Relaxed structures from a DFT study of Hf on Ru's site in RuAl (Pm-3m)

They can include metastable forms and reference structures, such as a clean host or a free molecule. Learned potentials proposed many of the starting structures, and made any amorphous part.

A periodic cell (Al64HfRu63), relaxed in PBEsol:
128
Lattice="11.9032 0 0 0 11.9032 0 0 0 11.9032" pbc="T T T"
Hf 0.002 0 0.001
Ru 2.869 0 -0.001
Ru 5.952 0 -0.001
Ru 9.033 0 -0.001
Ru 0 2.87 -0.001
Ru 5.952 2.975 -0.001
Ru 0.001 5.951 -0.001
Ru 2.975 5.951 -0.001
Ru 5.952 5.951 -0.001
Ru 8.928 5.952 -0.001
Ru 5.952 8.928 -0.001
Ru 0.001 9.033 -0.001
Al 4.461 1.476 1.475
Al 7.443 1.476 1.475
Al 1.476 4.46 1.475
Al 4.467 4.467 1.48
Al 7.437 4.466 1.48
Al 10.428 4.461 1.475
Al 1.476 7.443 1.475
Al 4.467 7.436 1.48
Al 7.437 7.437 1.48
Al 10.428 7.442 1.475
Al 4.461 10.427 1.475
Al 7.443 10.427 1.475
Al 1.586 1.586 1.585
Al 10.318 1.585 1.584
Al 1.586 10.317 1.585
Al 10.318 10.318 1.584
Ru 0.001 0 2.867
Ru 2.986 0 2.985
Ru 5.952 0 2.974
Ru 8.918 0 2.985
Ru 0 2.986 2.985
Ru 3.009 3.009 3.008
Ru 5.952 2.974 2.973
Ru 8.895 3.009 3.008
Ru 0.001 5.952 2.974
Ru 2.975 5.952 2.973
Ru 5.952 5.952 2.971
Ru 8.93 5.952 2.973
Ru 0 8.917 2.985
Ru 3.009 8.894 3.008
Ru 5.952 8.929 2.973
Ru 8.895 8.895 3.008
Al 1.476 1.476 4.46
Al 4.467 1.481 4.466
Al 7.437 1.481 4.466
Al 10.428 1.476 4.46
Al 1.481 4.467 4.466
Al 4.476 4.475 4.474
Al 7.429 4.475 4.474
Al 10.423 4.467 4.466
Al 1.481 7.436 4.466
Al 4.476 7.428 4.475
Al 7.429 7.428 4.474
Al 10.423 7.436 4.466
Al 1.476 10.427 4.46
Al 4.467 10.422 4.466
Al 7.437 10.422 4.466
Al 10.428 10.428 4.46
Ru 0.001 0 5.951
Ru 2.976 0 5.951
Ru 5.952 0 5.951
Ru 8.928 0 5.951
Ru 0.001 2.975 5.951
Ru 2.975 2.974 5.951
Ru 5.952 2.972 5.951
Ru 8.93 2.974 5.951
Ru 0.001 5.952 5.951
Ru 2.972 5.952 5.951
Ru 5.952 5.952 5.951
Ru 8.932 5.952 5.951
Ru 0.001 8.928 5.951
Ru 2.975 8.929 5.951
Ru 5.952 8.932 5.951
Ru 8.93 8.929 5.951
Al 1.476 1.476 7.442
Al 4.467 1.481 7.435
Al 7.437 1.481 7.436
Al 10.428 1.476 7.442
Al 1.482 4.466 7.436
Al 4.476 4.475 7.427
Al 7.429 4.475 7.427
Al 10.422 4.467 7.436
Al 1.482 7.437 7.436
Al 4.476 7.428 7.427
Al 7.429 7.428 7.427
Al 10.423 7.437 7.436
Al 1.476 10.427 7.442
Al 4.467 10.422 7.436
Al 7.437 10.422 7.436
Al 10.428 10.427 7.442
Ru 2.987 0 8.916
Ru 5.952 0 8.927
Ru 8.918 0 8.916
Ru 0 2.986 8.916
Ru 3.009 3.009 8.894
Ru 5.952 2.974 8.928
Ru 8.895 3.008 8.894
Ru 0.001 5.951 8.927
Ru 2.975 5.952 8.928
Ru 5.952 5.952 8.931
Ru 8.93 5.952 8.928
Ru 0 8.917 8.916
Ru 3.009 8.894 8.894
Ru 5.952 8.929 8.928
Ru 8.895 8.895 8.894
Ru 0.001 0 9.031
Al 1.585 1.585 10.317
Al 10.319 1.584 10.318
Al 1.585 10.318 10.317
Al 10.319 10.319 10.318
Al 4.461 1.476 10.427
Al 7.443 1.476 10.427
Al 1.476 4.46 10.427
Al 4.467 4.467 10.421
Al 7.437 4.467 10.421
Al 10.428 4.461 10.427
Al 1.476 7.442 10.427
Al 4.467 7.436 10.421
Al 7.437 7.436 10.421
Al 10.428 7.442 10.427
Al 4.461 10.427 10.427
Al 7.443 10.427 10.427
Ru 2.987 2.986 11.902
Ru 8.918 2.986 11.902
Ru 2.986 8.917 11.902
Ru 8.918 8.917 11.902
